Relaxed structures: amorphous SiO2/HfO2 with an oxide layer of 50% Lu and 50% Th

Each slab has the added oxide between SiO2 below and HfO2 above. Learned potentials melted, quenched and relaxed it. DFT then relaxed only its middle, for up to 12 steps.

A slab (Hf24Lu4O110Si24Th4), relaxed in r2SCAN:
166
Lattice="10.5 0 0 0 10.5 0 0 0 29" pbc="T T F"
O 7.79 6.24 5.075
O 4.939 6.402 5.127
O 10.41 6.859 5.066
O 6.233 4.165 5.301
O 9.533 4.225 5.406
O 0.733 9.463 5.437
O 2.525 7.428 5.45
O 2.498 0.951 5.615
Si 6.339 5.727 5.631
O 10.414 1.648 5.722
O 7.831 2.153 5.697
Si 9.263 5.832 5.658
Si 0.988 7.881 5.786
O 5.089 1.95 5.859
Si 1.001 0.464 6.063
Si 9.294 2.764 6.131
Si 6.422 2.822 6.168
Si 3.802 6.824 6.242
Si 3.625 1.691 6.527
O 2.949 3.075 7.014
O 6.349 5.993 7.237
O 4.55 7.909 7.207
O 3.467 5.588 7.276
O 9.305 6.053 7.282
O 0.857 7.606 7.388
O 1.061 4.887 7.625
O 0.977 0.293 7.669
O 7.126 8.416 7.712
O 3.947 0.714 7.761
O 9.174 3.035 7.755
O 6.599 3.22 7.755
Si 2.572 4.368 7.888
Si 5.906 7.375 7.943
Si 0.24 6.236 8.018
O 9.079 9.995 8.401
O 6.504 0.295 8.505
Si 7.905 3.385 8.732
Si 7.565 9.588 8.731
Si 0.111 10.298 8.946
Si 4.957 0.572 8.984
O 2.934 3.974 9.385
O 5.428 7.232 9.473
O 0.405 6.454 9.609
O 0.713 8.991 9.636
O 4.383 9.748 9.702
O 8.021 4.626 9.813
O 4.741 1.907 9.912
O 8.051 2.294 9.988
O 0.321 0.891 10.132
O 2.88 7.562 10.131
Si 4.344 8.207 10.206
O 7.393 9.07 10.304
Si 1.263 7.663 10.35
Si 3.622 2.984 10.456
O 2.459 2.087 11.148
Si 8.387 3.508 11.069
Si 1.286 1.001 11.433
O 4.231 3.988 11.539
O 9.799 3.78 11.727
O 5.022 8.436 11.666
Si 6.578 9.034 11.739
O 0.9 7.562 11.889
O 2.097 10.19 12.021
O 7.327 3.379 12.329
O 6.457 0.012 12.389
O 0.454 1.34 12.778
Th 9.41 7.141 12.877
O 7.217 8.08 12.86
Si 3.852 4.041 13.137
O 9.555 9.366 13.074
Th 4.235 0.335 13.289
O 2.26 4.227 13.436
Lu 0.342 3.318 13.607
O 4.295 2.57 13.659
O 4.404 5.451 13.732
O 7.711 5.674 13.653
Si 7.561 4.068 13.784
Hf 0.902 9.81 13.779
O 0.016 5.532 13.946
O 4.557 8.877 14.357
Th 7.894 0.01 14.46
O 8.892 3.601 14.61
O 1.597 8.123 14.559
O 6.327 3.848 14.776
Lu 2.104 6.056 14.758
Th 5.793 6.956 14.793
O 2.529 0.069 14.895
O 5.709 0.771 14.901
O 10.18 0.057 15.261
O 9.273 7.461 15.266
O 7.12 8.91 15.646
O 1.02 2.469 15.682
Hf 9.342 5.497 15.714
Hf 5.611 2.473 15.933
O 3.736 6.915 15.924
Hf 3.24 8.872 15.995
O 7.712 1.58 16.181
O 3.736 3 16.239
O 7.34 6.104 16.348
O 0.726 5.684 16.367
Si 2.224 2.768 16.72
Hf 0.563 0.368 17.016
Hf 8.33 8.126 17.096
O 4.633 9.255 17.274
O 9.145 4.343 17.509
O 1.716 9.254 17.498
O 2.203 1.443 17.722
Hf 8.372 2.547 17.749
O 6.377 3.379 17.668
O 1.877 3.948 17.787
O 9.278 9.762 17.779
O 9.332 6.697 18.162
O 6.755 7.777 18.323
O 10.103 1.565 18.351
Hf 0.494 5.384 18.417
Lu 7.376 5.652 18.503
O 5.301 0.921 18.861
O 1.716 6.758 19.045
Hf 5.518 9.46 19.024
O 7.749 1.698 19.406
Hf 1.958 8.58 19.493
Lu 2.023 2.723 19.574
Hf 5.731 2.717 19.611
Hf 9.027 0.157 19.68
O 3.937 3.563 19.915
O 0.479 4.152 19.992
O 7.117 4.234 20.019
O 3.785 9.202 19.99
O 7.394 9.649 20.02
O 0.375 9.685 20.037
O 2.104 2.763 21.694
O 5.602 2.761 21.694
O 9.103 2.762 21.695
O 2.101 8.012 21.695
O 5.603 8.012 21.697
O 9.103 8.012 21.697
O 2.104 0.037 21.89
O 5.606 0.036 21.889
O 9.103 0.036 21.894
O 2.107 5.287 21.887
O 5.603 5.287 21.89
O 9.104 5.285 21.893
Hf 0.355 4.173 22.178
Hf 3.854 4.173 22.179
Hf 7.352 4.173 22.179
Hf 0.354 9.422 22.181
Hf 3.854 9.424 22.179
Hf 7.353 9.423 22.183
Hf 2.105 1.509 23.277
Hf 5.604 1.508 23.277
Hf 9.104 1.508 23.279
Hf 2.105 6.757 23.277
Hf 5.603 6.758 23.279
Hf 9.105 6.758 23.279
O 0.354 2.799 23.648
O 7.35 2.8 23.649
O 3.85 8.051 23.649
O 0.354 0.36 23.704
O 3.855 0.361 23.703
O 7.353 0.36 23.708
O 3.853 2.801 23.65
O 0.357 5.608 23.703
O 3.854 5.61 23.706
O 7.352 5.611 23.703
O 0.354 8.048 23.652
O 7.353 8.05 23.655

A slab (Hf24Lu4O110Si24Th4), relaxed in r2SCAN:
166
Lattice="10.5 0 0 0 10.5 0 0 0 29" pbc="T T F"
O 8.519 3.264 5.241
O 7.074 5.351 5.17
O 4.987 6.878 5.33
O 9.658 9.838 5.361
O 0.181 1.954 5.509
O 0.359 4.674 5.521
O 10.15 7.222 5.532
O 5.812 2.971 5.608
O 3.707 4.437 5.644
O 2.232 6.563 5.599
O 7.643 7.976 5.61
Si 7.146 3.866 5.838
Si 6.57 6.749 5.82
Si 9.993 3.36 5.932
Si 3.713 6.039 5.992
Si 9.18 8.419 6.037
Si 0.732 6.16 6.101
Si 0.029 0.477 6.161
O 3.584 1.677 6.253
Si 4.358 3.107 6.342
O 1.559 10.446 6.369
Si 2.772 0.63 7.211
O 6.54 6.491 7.408
O 9.819 3.483 7.544
O 7.267 3.893 7.463
O 9.779 0.637 7.605
O 3.912 6.239 7.596
O 0.684 6.24 7.731
O 9.44 8.628 7.656
O 3.672 9.899 7.813
O 4.418 3.445 7.912
O 2.139 1.494 8.439
Si 8.556 4.02 8.418
Si 5.299 6.483 8.42
O 8.817 5.601 8.741
Si 9.726 9.904 8.682
Si 10.349 6.157 9.111
O 5.171 7.966 9.075
Si 4.368 9.404 9.197
O 0.658 10.048 9.431
Si 4.619 3.796 9.469
O 5.457 5.267 9.537
O 5.437 0.001 9.79
Si 1.205 1.038 9.792
O 8.261 3.328 9.783
O 8.619 9.59 9.819
O 9.96 7.443 9.986
O 0.933 5.385 10.069
O 5.399 2.609 10.244
O 3.202 4.093 10.18
O 3.164 9.222 10.159
O 10.286 1.812 10.252
Si 8.665 8.168 10.644
O 7.255 7.395 10.687
O 7.589 1.138 10.785
Si 5.953 1.155 10.806
Si 8.789 2.209 10.793
Si 2.38 5.347 10.867
O 3.455 6.556 11.037
O 2.027 1.009 11.226
Th 5.562 6.703 11.916
Lu 2.743 9.263 12.096
O 8.68 2.982 12.22
O 9.025 8.348 12.197
O 5.551 0.956 12.365
O 1.949 5.043 12.385
O 1.157 8.132 12.576
O 6.21 4.345 12.729
Si 1.937 1.597 12.82
O 4.644 8.632 12.767
O 0.515 2.244 13.139
O 3.067 2.688 13.073
Si 7.622 3.704 13.251
Si 10.251 8.232 13.27
O 2.244 0.243 13.695
Th 0.429 4.396 13.694
Lu 4.929 2.635 13.843
O 8.629 4.829 13.816
O 6.635 7.47 13.843
O 9.901 9.597 14.101
O 10.091 6.903 14.214
O 7.191 2.656 14.422
Th 5.896 9.669 14.355
Lu 8.11 6.6 14.95
O 4.661 0.863 14.992
O 0.992 3.824 15.715
O 7.634 0.362 15.782
Lu 2.852 10.454 15.815
O 4.724 3.76 15.863
O 4.345 8.907 15.93
Hf 9.501 10.094 15.91
O 7.152 4.99 16.007
O 8.34 8.295 16.316
O 0.913 9.306 16.315
Si 5.624 4.967 16.491
O 9.934 1.54 16.627
Th 7.675 2.405 16.729
O 4.992 6.399 16.805
O 2.618 1.602 17.334
Hf 0.811 2.952 17.407
O 5.738 1.456 17.649
Hf 4.29 8.083 17.819
O 9.587 3.974 17.894
Hf 4.189 2.815 17.978
O 2.54 4.083 18.046
O 5.864 4.161 17.963
O 2.784 9.57 18.001
Hf 0.919 8.495 18.118
O 6.104 9.086 18.13
O 9.579 9.728 18.062
O 2.309 7.038 18.198
Hf 8.031 8.324 18.297
O 9.934 7.158 18.616
O 7.528 6.504 18.839
O 7.912 1.471 18.995
O 0.771 1.617 19.27
Hf 5.988 0.292 19.352
Hf 9.42 5.311 19.364
O 4.519 6.738 19.429
Hf 2.575 0.44 19.47
Hf 2.681 5.491 19.452
Hf 9.563 0.578 19.554
O 4.21 1.613 19.6
Hf 6.022 5.41 19.574
O 0.898 9.552 19.922
O 4.282 4.228 19.958
O 7.779 4.313 20.048
O 0.802 4.738 19.951
O 4.324 9.624 19.969
O 7.84 9.581 19.979
O 2.556 0.282 21.608
O 6.061 0.279 21.608
O 9.559 0.282 21.611
O 2.556 5.533 21.61
O 6.061 5.529 21.605
O 9.562 5.53 21.605
O 2.56 3.003 21.805
O 6.059 3.002 21.798
O 9.56 3.002 21.807
O 2.558 8.255 21.807
O 6.06 8.251 21.801
O 9.559 8.253 21.802
Hf 0.81 4.119 22.093
Hf 4.31 4.117 22.089
Hf 7.81 4.117 22.088
Hf 0.808 9.369 22.094
Hf 4.31 9.367 22.09
Hf 7.81 9.369 22.092
Hf 2.559 1.531 23.194
Hf 6.059 1.531 23.191
Hf 9.559 1.531 23.197
Hf 2.558 6.781 23.195
Hf 6.06 6.779 23.191
Hf 9.559 6.78 23.191
O 0.809 0.236 23.568
O 4.309 0.234 23.562
O 7.81 0.236 23.567
O 0.81 2.679 23.621
O 4.31 2.676 23.616
O 7.806 2.679 23.618
O 0.807 5.486 23.568
O 4.311 5.484 23.563
O 7.811 5.485 23.561
O 0.806 7.929 23.619
O 4.31 7.926 23.617
O 7.808 7.928 23.618

A slab (Hf24Lu4O110Si24Th4), relaxed in r2SCAN:
166
Lattice="10.5 0 0 0 10.5 0 0 0 29" pbc="T T F"
O 1.726 0.815 5.092
O 8.563 4.352 5.145
O 8.873 7.211 5.225
O 9.904 9.843 5.213
O 4.494 1.259 5.291
O 7.326 1.817 5.416
O 9.898 2.016 5.45
O 2.766 3.223 5.473
O 5.592 3.574 5.697
Si 0.227 0.651 5.754
Si 2.967 1.622 5.784
Si 8.563 2.838 5.831
Si 8.208 5.837 5.801
O 6.58 5.995 5.754
Si 5.797 2.002 5.958
O 1.761 5.754 5.978
Si 9.53 8.482 6.04
Si 2.728 4.519 6.427
Si 5.654 4.928 6.562
O 0.451 7.987 6.595
O 4.114 5.325 6.688
Si 1.43 6.865 7.129
O 8.553 8.902 7.254
O 0.432 0.506 7.37
O 2.876 1.287 7.378
O 8.455 3.114 7.445
O 8.64 5.703 7.372
O 5.712 1.647 7.529
O 2.188 3.916 7.842
O 2.737 7.598 7.759
O 6.353 4.644 8.009
Si 7.969 4.474 8.219
Si 1.719 0.686 8.353
O 0.811 6.047 8.381
O 6.681 10.021 8.672
Si 8.082 9.222 8.751
Si 6.366 1.105 8.874
O 2.383 9.877 8.995
Si 1.756 4.866 9.149
Si 2.951 8.375 9.162
O 7.778 1.717 9.401
O 4.554 8.289 9.432
O 1.291 1.667 9.538
O 7.361 7.916 9.589
O 9.266 9.824 9.63
O 8.319 4.299 9.784
O 3.233 5.351 9.778
O 5.288 1.674 9.931
Si 5.847 7.772 10.276
O 0.964 4.205 10.361
O 2.1 7.792 10.402
Si 8.256 2.806 10.488
O 5.734 6.097 10.483
Si 0.65 1.683 10.994
Si 4.312 5.373 10.981
O 9.674 2.402 11.096
Si 9.568 9.708 11.241
Si 5.507 2.433 11.332
O 0.37 0.166 11.505
O 4.663 3.821 11.473
O 10.129 8.21 11.469
O 7.078 2.865 11.605
Si 1.169 7.698 11.751
O 5.759 8.331 11.773
O 8.313 10.132 12.118
O 1.503 2.309 12.201
O 0.941 6.193 12.172
O 5.119 1.288 12.345
Lu 7.766 6.152 12.288
Hf 0.64 4.29 12.444
O 3.926 6.118 12.359
O 9.179 4.665 12.717
O 1.947 8.541 12.882
Th 4.09 8.398 13.426
O 8.043 7.642 13.67
O 6.766 5.02 13.752
O 3.363 0.321 13.909
Si 4.823 1.046 13.915
O 2.065 4.54 13.923
Hf 8.197 9.717 14.142
Th 1.165 0.98 14.267
O 10.418 3.031 14.349
Th 4.501 4.717 14.344
O 10.09 9.966 14.357
O 5.74 10.231 14.355
Lu 8.287 3.468 14.486
O 5.055 2.465 14.618
O 5.125 6.989 14.709
O 8.035 1.166 15.241
Lu 7.186 6.743 15.493
O 2.158 2.097 15.831
Th 1.036 4.56 15.928
O 8.805 4.955 15.863
O 7.604 8.871 15.863
O 3.335 8.708 16.035
O 3.272 4.907 16.227
Lu 5.209 9.572 16.422
O 6.034 4.836 16.462
Si 8.078 1.145 16.908
O 8.069 2.735 17.256
O 9.232 0.082 17.436
O 6.023 7.854 17.435
O 6.814 0.214 17.549
O 1.031 6.904 17.475
O 0.89 3.25 17.619
O 8.337 6.796 17.564
O 4.283 0.652 17.68
Hf 7.794 4.765 17.736
O 1.538 10.292 17.747
Hf 2.557 1.701 17.794
Hf 4.488 4.788 17.858
Hf 2.475 8.367 17.866
Hf 7.975 8.764 17.91
O 3.751 3.15 18.464
O 3.681 6.527 18.451
O 6.198 5.408 19.031
O 4.115 8.992 19.038
O 9.275 4.906 19.086
Hf 0.073 6.753 19.238
O 9.486 8.654 19.217
Hf 0.062 10.463 19.208
Hf 5.56 0.281 19.287
Hf 5.292 7.388 19.278
Hf 0.012 3.303 19.406
O 9.518 1.635 19.496
O 1.568 1.66 19.66
O 1.429 8.483 19.683
O 6.739 8.933 19.662
O 6.593 1.73 19.817
O 1.247 5.206 19.784
O 0.255 3.469 21.38
O 5.505 3.469 21.386
O 0.253 6.971 21.381
O 5.503 6.972 21.386
O 0.253 10.469 21.381
O 5.502 10.47 21.387
O 2.784 3.47 21.58
O 8.032 3.471 21.583
O 2.782 6.97 21.58
O 8.03 6.973 21.584
O 2.781 10.471 21.581
O 8.03 10.471 21.584
Hf 1.67 1.721 21.864
Hf 6.919 1.721 21.872
Hf 1.671 5.219 21.865
Hf 6.92 5.221 21.87
Hf 1.669 8.72 21.865
Hf 6.917 8.722 21.873
Hf 4.256 3.469 22.97
Hf 9.508 3.47 22.968
Hf 4.253 6.969 22.971
Hf 9.506 6.971 22.968
Hf 4.253 10.47 22.971
Hf 9.506 10.47 22.968
O 0.301 1.721 23.336
O 5.55 1.72 23.343
O 0.302 5.218 23.336
O 5.55 5.22 23.34
O 0.301 8.721 23.339
O 5.549 8.72 23.346
O 3.108 1.721 23.393
O 8.361 1.721 23.396
O 3.11 5.22 23.394
O 8.362 5.223 23.396
O 3.108 8.72 23.392
O 8.361 8.722 23.397

A slab (Hf24Lu4O110Si24Th4), relaxed in r2SCAN:
166
Lattice="10.5 0 0 0 10.5 0 0 0 29" pbc="T T F"
O 9.453 1.031 5.283
O 2.692 1.472 5.295
O 0.976 9.902 5.275
O 3.265 4.152 5.518
O 4.354 6.725 5.541
O 9.105 8.671 5.481
O 3.424 9.337 5.468
O 8.498 3.562 5.664
Si 9.963 10.041 5.794
O 0.69 3.065 5.913
Si 2.359 10.477 5.89
Si 2.338 2.895 6.045
O 5.934 4.643 5.953
O 8.193 6.123 6.008
Si 9.647 2.476 6.078
Si 4.397 5.188 6.156
Si 4.208 8.184 6.288
Si 7.524 4.675 6.393
Si 8.807 7.499 6.615
O 5.645 8.907 6.566
O 9.979 10.101 7.416
O 2.252 0.192 7.522
O 10.143 7.243 7.478
O 9.347 2.107 7.641
O 2.799 2.696 7.602
O 3.351 7.867 7.641
O 3.961 5.355 7.724
O 7.769 8.031 7.721
O 7.481 0.161 7.768
Si 6.704 9.219 7.751
O 7.533 4.379 7.979
Si 9.003 0.622 8.198
Si 2.952 1.328 8.466
Si 3.072 6.487 8.476
O 1.5 6.109 8.61
O 4.458 0.77 8.73
Si 0.402 7.226 8.874
O 5.841 9.124 9.146
O 1.253 8.543 9.31
Si 7.149 4.467 9.551
O 9.277 0.44 9.739
O 5.698 5.16 9.693
Si 4.827 10.163 9.833
O 2.306 1.533 9.935
O 3.571 6.483 10.026
O 9.947 6.87 10.078
O 7.169 3.07 10.32
O 3.48 9.461 10.499
O 7.941 5.439 10.693
Si 1.881 9.03 10.703
Si 4.825 5.852 10.87
O 5.522 0.342 11.116
Si 10.077 0.627 11.111
Si 8.875 6.665 11.245
O 0.157 2.091 11.307
Si 1.791 2.334 11.307
O 2.072 3.893 11.292
O 0.822 10.096 11.288
O 8.167 8.168 11.38
O 5.471 7.107 11.632
O 2.076 7.996 11.932
O 4.66 4.725 12.091
O 8.964 0.229 12.203
Lu 6.712 3.705 12.238
Si 8.254 9.32 12.515
O 9.571 6.239 12.622
Lu 4.183 8.346 12.613
Si 5.617 0.452 12.719
O 2.412 1.855 12.757
O 6.797 9.837 13.095
O 6.021 1.912 13.21
Lu 2.818 4.043 13.245
O 4.261 10.413 13.419
O 8.27 3.306 13.549
O 9.07 8.63 13.725
O 1.328 5.458 13.859
Th 0.803 7.574 13.914
Lu 9.68 4.736 14.344
O 3.044 7.877 14.362
O 5.543 8.167 14.637
O 7.516 5.909 14.739
O 1.263 10.145 14.905
Hf 2.915 0.758 14.958
O 3.193 2.825 15.084
Th 7.488 1.878 15.21
O 0.27 3.27 15.454
Th 7.727 8.128 15.483
Si 4.166 8.211 15.491
O 8.569 10.489 15.602
O 5.79 4.053 15.652
O 10.001 6.722 15.652
Si 7.118 4.918 15.938
O 5.067 1.325 15.958
O 8.282 3.83 16.141
O 3.919 9.665 16.163
O 4.141 7.013 16.528
Hf 4.313 3.13 16.737
O 2.034 1.007 17.042
Th 0.007 10.407 16.977
Hf 0.473 3.554 17.315
O 7.025 5.823 17.311
O 9.017 8.423 17.308
O 1.45 5.498 17.43
O 7.057 1.329 17.455
O 1.215 8.486 17.534
O 6.326 8.67 17.56
Hf 5.318 0.125 17.7
O 2.525 3.333 17.679
Hf 10.45 6.855 17.811
O 9.806 2.005 17.986
Hf 5.209 6.686 18.122
O 4.48 4.815 18.185
O 9.631 4.885 18.163
O 4.492 1.921 18.432
O 3.798 10.065 18.899
Hf 2.585 1.558 18.998
Hf 2.583 5.132 19.039
Hf 8.099 1.546 19.11
Hf 7.888 8.724 19.085
O 9.128 10.271 19.065
Hf 7.992 5.272 19.188
Hf 2.406 8.67 19.166
O 3.698 7.052 19.288
O 9.08 7.044 19.359
O 7.224 3.426 19.5
O 1.244 6.837 19.597
O 6.588 6.866 19.634
O 1.35 10.447 19.568
O 6.592 10.446 19.561
O 1.44 3.39 19.667
O 2.557 5.152 21.248
O 2.555 8.658 21.246
O 2.557 1.659 21.25
O 7.808 1.658 21.252
O 7.806 5.155 21.253
O 7.804 8.656 21.251
O 0.029 1.661 21.447
O 5.279 1.653 21.44
O 0.027 5.157 21.444
O 5.278 5.15 21.445
O 0.027 8.658 21.446
O 5.277 8.652 21.442
Hf 1.146 3.409 21.735
Hf 6.396 3.403 21.733
Hf 1.141 6.906 21.73
Hf 6.392 6.902 21.734
Hf 1.143 10.409 21.732
Hf 6.394 10.404 21.733
Hf 3.811 1.652 22.834
Hf 9.06 1.658 22.837
Hf 3.808 5.15 22.834
Hf 9.059 5.155 22.837
Hf 3.806 8.652 22.831
Hf 9.056 8.655 22.836
O 2.516 3.407 23.21
O 7.765 3.406 23.21
O 2.512 6.907 23.201
O 7.761 6.909 23.209
O 2.513 10.404 23.205
O 7.762 10.406 23.208
O 4.958 3.399 23.259
O 10.208 3.409 23.263
O 4.953 6.901 23.258
O 10.204 6.905 23.259
O 4.955 10.402 23.255
O 10.204 10.408 23.258

A slab (Hf24Lu4O110Si24Th4), relaxed in r2SCAN:
166
Lattice="10.5 0 0 0 10.5 0 0 0 29" pbc="T T F"
O 9.097 1.572 5.12
O 8.231 4.339 5.208
O 7.171 6.848 5.21
O 8.261 9.441 5.265
O 0.413 10.182 5.509
Si 9.341 0.075 5.771
Si 8.939 3.014 5.912
O 5.529 4.785 5.88
Si 7.1 5.345 5.89
Si 7.196 8.347 5.898
O 5.653 8.899 5.915
O 3.192 10.084 5.861
O 5.599 0.946 6.094
O 2.897 3.779 6.333
O 10.487 3.394 6.422
Si 4.717 10.113 6.481
Si 1.708 10.411 6.493
O 1.726 1.472 6.931
O 7.702 2.66 6.935
Si 4.393 4.19 6.939
Si 1.526 3.075 6.997
Si 6.295 1.896 7.232
O 9.164 0.213 7.389
O 7.541 5.536 7.45
O 7.702 8.119 7.427
O 5.116 2.912 7.634
O 1.435 9.415 7.749
O 4.487 10.1 8.09
O 4.138 5.215 8.171
O 6.744 0.899 8.424
Si 7.386 6.855 8.394
O 1.603 3.578 8.53
Si 8.28 0.438 8.709
O 5.848 6.997 8.893
Si 1.429 9.378 9.35
Si 4.804 5.883 9.5
O 8.501 6.913 9.54
O 8.281 9.574 9.587
O 8.892 1.571 9.692
O 0.204 8.39 9.702
Si 4.255 9.888 9.67
O 2.91 8.942 9.822
O 1.18 0.349 10.008
Si 1.282 3.763 10.093
Si 9.159 8.306 10.089
O 3.8 0.882 10.169
O 10.196 3.714 10.287
O 5.621 4.749 10.361
O 5.46 9.328 10.527
O 1.762 5.175 10.626
O 3.825 6.58 10.574
Si 2.367 1.075 10.879
Si 9.135 2.657 10.861
O 2.019 2.635 10.996
O 7.831 3.592 11.132
Si 2.499 6.307 11.506
Si 6.39 4.088 11.6
O 8.819 8.268 11.657
O 1.439 7.409 11.936
Lu 6.76 9.012 12.035
O 2.493 0.331 12.302
O 9.653 2.053 12.272
O 5.673 2.777 12.254
O 7.317 0.502 12.419
O 6.534 5.158 12.861
O 3.033 5.691 12.958
Si 6.337 1.58 13.113
Lu 10.219 7.546 13.193
O 5.307 7.689 13.239
O 0.232 9.666 13.17
Si 1.785 10.065 13.517
Si 6.355 6.546 13.698
O 7.758 7.361 13.757
O 5.232 0.763 13.971
Th 9.51 0.933 14.132
Si 2.11 5.302 14.245
O 0.515 5.665 14.184
O 2.633 8.938 14.229
O 7.357 2.206 14.322
O 1.443 0.75 14.602
O 2.363 3.749 14.578
Lu 4.002 7.752 15.117
O 5.907 6.157 15.246
O 10.002 7.993 15.335
O 7.869 10.137 15.322
O 2.55 6.2 15.557
Hf 6.161 0.579 15.733
Th 7.263 4.125 15.817
O 10.253 2.226 15.909
Lu 7.855 7.957 15.905
O 8.565 5.845 15.994
Th 2.109 2.235 16.059
O 5.224 9.336 16.094
O 5.604 2.514 16.259
Th 0.194 6.324 16.576
O 3.656 1.041 17.628
O 8.639 3.671 17.562
O 1.121 3.831 17.642
O 3.861 7.591 17.722
O 9.034 7.979 17.744
O 1.173 8.027 17.778
O 6.25 0.563 17.894
O 9.007 0.608 17.895
O 1.053 0.727 17.862
O 3.776 4.232 17.874
O 6.283 4.395 17.909
O 6.419 7.625 17.878
Hf 10.091 2.373 18.121
Hf 5.076 9.289 18.188
Hf 4.966 2.55 18.252
Hf 4.953 5.953 18.336
Hf 10.26 9.505 18.322
Hf 2.418 0.77 19.401
Hf 2.261 4.234 19.382
Hf 7.738 4.214 19.418
O 8.787 5.867 19.407
Hf 7.804 7.597 19.434
Hf 2.352 7.666 19.382
O 3.519 9.499 19.444
Hf 7.66 0.653 19.453
O 8.791 2.419 19.729
O 3.502 2.485 19.712
O 1.11 5.961 19.745
O 3.572 5.977 19.724
O 6.266 2.429 19.808
O 0.966 2.466 19.83
O 6.277 9.403 19.849
O 8.836 9.428 19.79
O 6.263 5.975 19.902
O 1.035 9.47 19.899
O 2.162 0.695 21.523
O 7.414 0.703 21.53
O 2.164 4.199 21.524
O 7.414 4.193 21.53
O 2.163 7.697 21.528
O 7.413 7.697 21.529
O 4.886 0.699 21.719
O 10.135 0.697 21.718
O 4.886 4.196 21.722
O 10.136 4.199 21.721
O 4.887 7.697 21.723
O 10.135 7.698 21.722
Hf 0.75 2.448 22.005
Hf 6.003 2.447 22.015
Hf 0.751 5.948 22.011
Hf 6 5.946 22.012
Hf 0.751 9.448 22.009
Hf 6 9.449 22.01
Hf 3.414 0.696 23.108
Hf 8.666 0.697 23.113
Hf 3.414 4.195 23.111
Hf 8.666 4.196 23.114
Hf 3.415 7.696 23.112
Hf 8.665 7.697 23.113
O 2.12 2.448 23.478
O 4.561 2.445 23.537
O 9.814 2.446 23.534
O 7.371 2.45 23.492
O 2.12 5.948 23.485
O 4.562 5.946 23.537
O 7.371 5.949 23.485
O 9.812 5.947 23.536
O 4.561 9.447 23.534
O 9.812 9.447 23.537
O 2.12 9.451 23.483
O 7.371 9.451 23.483
